Relaxed structures from a DFT study of SiF4 adsorbed on bare Cu(111)

They can include metastable forms and reference structures, such as a clean host or a free molecule. Learned potentials proposed many of the starting structures, and made any amorphous part.

A slab (64 Cu, 4 F and 1 Si atoms), relaxed in r2SCAN+rVV10 with the first 32 atoms held:
69
Lattice="10.07 0 0 -5.035 8.7209 0 0 0 23" pbc="T T F"
Cu 0 1.454 5
Cu 2.518 1.454 5
Cu 5.035 1.454 5
Cu 7.553 1.454 5
Cu -1.259 3.634 5
Cu 1.259 3.634 5
Cu 3.776 3.634 5
Cu 6.294 3.634 5
Cu -2.518 5.814 5
Cu 0 5.814 5
Cu 2.518 5.814 5
Cu 5.035 5.814 5
Cu -3.776 7.994 5
Cu -1.259 7.994 5
Cu 1.259 7.994 5
Cu 3.776 7.994 5
Cu 1.259 0.727 7.056
Cu 3.776 0.727 7.056
Cu 6.294 0.727 7.056
Cu 8.811 0.727 7.056
Cu 0 2.907 7.056
Cu 2.518 2.907 7.056
Cu 5.035 2.907 7.056
Cu 7.553 2.907 7.056
Cu -1.259 5.087 7.056
Cu 1.259 5.087 7.056
Cu 3.776 5.087 7.056
Cu 6.294 5.087 7.056
Cu -2.518 7.267 7.056
Cu 0 7.267 7.056
Cu 2.518 7.267 7.056
Cu 5.035 7.267 7.056
Cu 2.48 0.021 9.097
Cu 4.999 0.021 9.097
Cu 7.516 0.021 9.097
Cu 10.033 0.021 9.097
Cu 1.222 2.201 9.097
Cu 3.74 2.201 9.098
Cu 6.257 2.201 9.097
Cu 8.774 2.201 9.098
Cu -0.037 4.381 9.098
Cu 2.481 4.382 9.097
Cu 4.998 4.382 9.097
Cu 7.515 4.381 9.098
Cu -1.296 6.562 9.098
Cu 1.222 6.562 9.098
Cu 3.739 6.562 9.097
Cu 6.257 6.562 9.098
Cu -0.045 1.479 11.127
Cu 2.471 1.48 11.129
Cu 4.989 1.48 11.13
Cu 7.505 1.479 11.127
Cu -1.305 3.659 11.127
Cu 1.214 3.659 11.126
Cu 3.73 3.66 11.129
Cu 6.246 3.659 11.125
Cu -2.565 5.841 11.127
Cu -0.046 5.841 11.127
Cu 2.473 5.84 11.127
Cu 4.987 5.84 11.127
Cu -3.823 8.022 11.127
Cu -1.305 8.023 11.125
Cu 1.213 8.022 11.127
Cu 3.73 8.021 11.127
F -1.323 3.629 14.16
F -2.625 5.832 14.159
F -0.066 5.859 14.165
Si -1.339 5.106 14.669
F -1.342 5.105 16.228

A slab (64 Cu, 4 F and 1 Si atoms), relaxed in r2SCAN+rVV10 with the first 32 atoms held:
69
Lattice="10.07 0 0 -5.035 8.7209 0 0 0 23" pbc="T T F"
Cu 0 1.454 5
Cu 2.518 1.454 5
Cu 5.035 1.454 5
Cu 7.553 1.454 5
Cu -1.259 3.634 5
Cu 1.259 3.634 5
Cu 3.776 3.634 5
Cu 6.294 3.634 5
Cu -2.518 5.814 5
Cu 0 5.814 5
Cu 2.518 5.814 5
Cu 5.035 5.814 5
Cu -3.776 7.994 5
Cu -1.259 7.994 5
Cu 1.259 7.994 5
Cu 3.776 7.994 5
Cu 1.259 0.727 7.056
Cu 3.776 0.727 7.056
Cu 6.294 0.727 7.056
Cu 8.811 0.727 7.056
Cu 0 2.907 7.056
Cu 2.518 2.907 7.056
Cu 5.035 2.907 7.056
Cu 7.553 2.907 7.056
Cu -1.259 5.087 7.056
Cu 1.259 5.087 7.056
Cu 3.776 5.087 7.056
Cu 6.294 5.087 7.056
Cu -2.518 7.267 7.056
Cu 0 7.267 7.056
Cu 2.518 7.267 7.056
Cu 5.035 7.267 7.056
Cu 2.48 0.021 9.097
Cu 4.998 0.021 9.098
Cu 7.516 0.021 9.097
Cu 10.033 0.02 9.097
Cu 1.223 2.201 9.098
Cu 3.74 2.201 9.098
Cu 6.257 2.201 9.098
Cu 8.774 2.201 9.098
Cu -0.037 4.382 9.099
Cu 2.481 4.381 9.098
Cu 4.998 4.382 9.097
Cu 7.515 4.381 9.098
Cu -1.295 6.562 9.098
Cu 1.222 6.562 9.098
Cu 3.74 6.562 9.097
Cu 6.256 6.562 9.097
Cu -0.046 1.478 11.126
Cu 2.472 1.479 11.127
Cu 4.989 1.48 11.129
Cu 7.506 1.479 11.127
Cu -1.306 3.66 11.127
Cu 1.213 3.66 11.127
Cu 3.731 3.66 11.127
Cu 6.246 3.66 11.127
Cu -2.565 5.841 11.126
Cu -0.046 5.841 11.127
Cu 2.473 5.841 11.126
Cu 4.989 5.841 11.129
Cu -3.823 8.021 11.129
Cu -1.306 8.022 11.127
Cu 1.213 8.022 11.127
Cu 3.73 8.021 11.129
F -1.322 3.64 14.167
F 1.237 3.661 14.167
F -0.061 5.867 14.162
Si -0.049 4.39 14.674
F -0.049 4.393 16.233

A slab (64 Cu, 4 F and 1 Si atoms), relaxed in r2SCAN+rVV10 with the first 32 atoms held:
69
Lattice="10.07 0 0 -5.035 8.7209 0 0 0 23" pbc="T T F"
Cu 0 1.454 5
Cu 2.518 1.454 5
Cu 5.035 1.454 5
Cu 7.553 1.454 5
Cu -1.259 3.634 5
Cu 1.259 3.634 5
Cu 3.776 3.634 5
Cu 6.294 3.634 5
Cu -2.518 5.814 5
Cu 0 5.814 5
Cu 2.518 5.814 5
Cu 5.035 5.814 5
Cu -3.776 7.994 5
Cu -1.259 7.994 5
Cu 1.259 7.994 5
Cu 3.776 7.994 5
Cu 1.259 0.727 7.056
Cu 3.776 0.727 7.056
Cu 6.294 0.727 7.056
Cu 8.811 0.727 7.056
Cu 0 2.907 7.056
Cu 2.518 2.907 7.056
Cu 5.035 2.907 7.056
Cu 7.553 2.907 7.056
Cu -1.259 5.087 7.056
Cu 1.259 5.087 7.056
Cu 3.776 5.087 7.056
Cu 6.294 5.087 7.056
Cu -2.518 7.267 7.056
Cu 0 7.267 7.056
Cu 2.518 7.267 7.056
Cu 5.035 7.267 7.056
Cu 2.481 0.021 9.098
Cu 4.998 0.022 9.098
Cu 7.516 0.021 9.097
Cu 10.033 0.021 9.097
Cu 1.222 2.201 9.097
Cu 3.74 2.201 9.098
Cu 6.258 2.201 9.097
Cu 8.775 2.201 9.097
Cu -0.036 4.381 9.098
Cu 2.481 4.381 9.098
Cu 4.998 4.382 9.098
Cu 7.515 4.381 9.098
Cu -1.296 6.562 9.099
Cu 1.223 6.562 9.097
Cu 3.74 6.562 9.097
Cu 6.257 6.562 9.098
Cu -0.046 1.48 11.129
Cu 2.47 1.481 11.127
Cu 4.99 1.481 11.127
Cu 7.507 1.48 11.129
Cu -1.305 3.658 11.126
Cu 1.213 3.659 11.127
Cu 3.73 3.66 11.129
Cu 6.247 3.659 11.127
Cu -2.565 5.84 11.127
Cu -0.045 5.84 11.127
Cu 2.473 5.841 11.127
Cu 4.987 5.841 11.127
Cu -3.824 8.022 11.125
Cu -1.305 8.022 11.127
Cu 1.214 8.021 11.126
Cu 3.73 8.021 11.129
F -2.576 5.792 14.16
F -0.018 5.857 14.164
F -1.353 8.04 14.16
Si -1.316 6.563 14.669
F -1.319 6.565 16.228

A slab (64 Cu, 4 F and 1 Si atoms), relaxed in rev-vdW-DF2 with the first 32 atoms held:
69
Lattice="10.204 0 0 -5.102 8.8369 0 0 0 23.3059" pbc="T T F"
Cu 0 1.473 5.066
Cu 2.551 1.473 5.066
Cu 5.102 1.473 5.066
Cu 7.653 1.473 5.066
Cu -1.276 3.682 5.066
Cu 1.276 3.682 5.066
Cu 3.826 3.682 5.066
Cu 6.378 3.682 5.066
Cu -2.551 5.891 5.066
Cu 0 5.891 5.066
Cu 2.551 5.891 5.066
Cu 5.102 5.891 5.066
Cu -3.826 8.1 5.066
Cu -1.276 8.1 5.066
Cu 1.276 8.1 5.066
Cu 3.826 8.1 5.066
Cu 1.276 0.737 7.15
Cu 3.826 0.737 7.15
Cu 6.378 0.737 7.15
Cu 8.928 0.737 7.15
Cu 0 2.946 7.15
Cu 2.551 2.946 7.15
Cu 5.102 2.946 7.15
Cu 7.653 2.946 7.15
Cu -1.276 5.155 7.15
Cu 1.276 5.155 7.15
Cu 3.826 5.155 7.15
Cu 6.378 5.155 7.15
Cu -2.551 7.364 7.15
Cu 0 7.364 7.15
Cu 2.552 7.364 7.15
Cu 5.102 7.364 7.15
Cu 2.518 0.019 9.216
Cu 5.069 0.019 9.216
Cu 7.62 0.019 9.216
Cu 10.171 0.019 9.216
Cu 1.243 2.228 9.216
Cu 3.794 2.228 9.217
Cu 6.345 2.228 9.216
Cu 8.896 2.227 9.216
Cu -0.032 4.437 9.215
Cu 2.518 4.438 9.216
Cu 5.069 4.438 9.216
Cu 7.62 4.437 9.215
Cu -1.309 6.647 9.215
Cu 1.243 6.647 9.216
Cu 3.794 6.647 9.216
Cu 6.344 6.647 9.216
Cu -0.039 1.495 11.276
Cu 2.511 1.496 11.278
Cu 5.062 1.496 11.278
Cu 7.613 1.496 11.277
Cu -1.315 3.705 11.272
Cu 1.236 3.705 11.275
Cu 3.787 3.705 11.278
Cu 6.337 3.705 11.275
Cu -2.591 5.914 11.273
Cu -0.04 5.914 11.272
Cu 2.512 5.914 11.277
Cu 5.062 5.914 11.277
Cu -3.866 8.124 11.276
Cu -1.315 8.124 11.275
Cu 1.236 8.124 11.276
Cu 3.787 8.123 11.277
F -1.246 3.691 14.552
F -2.567 5.903 14.558
F 0.009 5.941 14.55
Si -1.267 5.178 15.071
F -1.262 5.176 16.644

A slab (64 Cu, 4 F and 1 Si atoms), relaxed in vdW-DF2 with the first 32 atoms held:
69
Lattice="10.6168 0 0 -5.3084 9.1944 0 0 0 24.2489" pbc="T T F"
Cu 0 1.533 5.271
Cu 2.655 1.533 5.271
Cu 5.308 1.533 5.271
Cu 7.963 1.533 5.271
Cu -1.327 3.831 5.271
Cu 1.327 3.831 5.271
Cu 3.981 3.831 5.271
Cu 6.636 3.831 5.271
Cu -2.655 6.13 5.271
Cu 0 6.13 5.271
Cu 2.655 6.13 5.271
Cu 5.308 6.13 5.271
Cu -3.981 8.428 5.271
Cu -1.327 8.428 5.271
Cu 1.327 8.428 5.271
Cu 3.981 8.428 5.271
Cu 1.327 0.766 7.439
Cu 3.981 0.766 7.439
Cu 6.636 0.766 7.439
Cu 9.289 0.766 7.439
Cu 0 3.065 7.439
Cu 2.655 3.065 7.439
Cu 5.308 3.065 7.439
Cu 7.963 3.065 7.439
Cu -1.327 5.363 7.439
Cu 1.327 5.363 7.439
Cu 3.981 5.363 7.439
Cu 6.636 5.363 7.439
Cu -2.655 7.662 7.439
Cu 0 7.662 7.439
Cu 2.655 7.662 7.439
Cu 5.308 7.662 7.439
Cu 2.631 0.013 9.588
Cu 5.286 0.013 9.588
Cu 7.94 0.013 9.588
Cu 10.594 0.013 9.588
Cu 1.305 2.311 9.588
Cu 3.959 2.312 9.589
Cu 6.613 2.311 9.588
Cu 9.267 2.31 9.588
Cu -0.022 4.61 9.586
Cu 2.632 4.61 9.588
Cu 5.285 4.61 9.588
Cu 7.939 4.61 9.586
Cu -1.35 6.91 9.586
Cu 1.306 6.91 9.588
Cu 3.959 6.909 9.589
Cu 6.612 6.909 9.588
Cu -0.022 1.545 11.742
Cu 2.632 1.545 11.743
Cu 5.286 1.545 11.743
Cu 7.94 1.545 11.742
Cu -1.349 3.844 11.735
Cu 1.305 3.844 11.74
Cu 3.959 3.844 11.743
Cu 6.612 3.844 11.74
Cu -2.677 6.143 11.734
Cu -0.022 6.143 11.735
Cu 2.632 6.142 11.742
Cu 5.285 6.142 11.742
Cu -4.004 8.442 11.742
Cu -1.35 8.442 11.74
Cu 1.305 8.442 11.742
Cu 3.959 8.441 11.743
F -1.373 3.886 15.095
F -2.665 6.134 15.09
F -0.072 6.129 15.093
Si -1.37 5.384 15.617
F -1.372 5.386 17.201

The free adsorbate (4 F and 1 Si atoms), relaxed in rev-vdW-DF2:
5
pbc="F F F"
Si 0.001 -0.001 0
F -0.142 -1.128 -1.088
F -1.412 0.625 0.295
F 0.586 -0.617 1.323
F 0.968 1.121 -0.53

The free adsorbate (4 F and 1 Si atoms), relaxed in vdW-DF2:
5
pbc="F F F"
Si 0 0 0
F -0.143 -1.135 -1.096
F -1.423 0.63 0.297
F 0.591 -0.622 1.332
F 0.975 1.128 -0.533
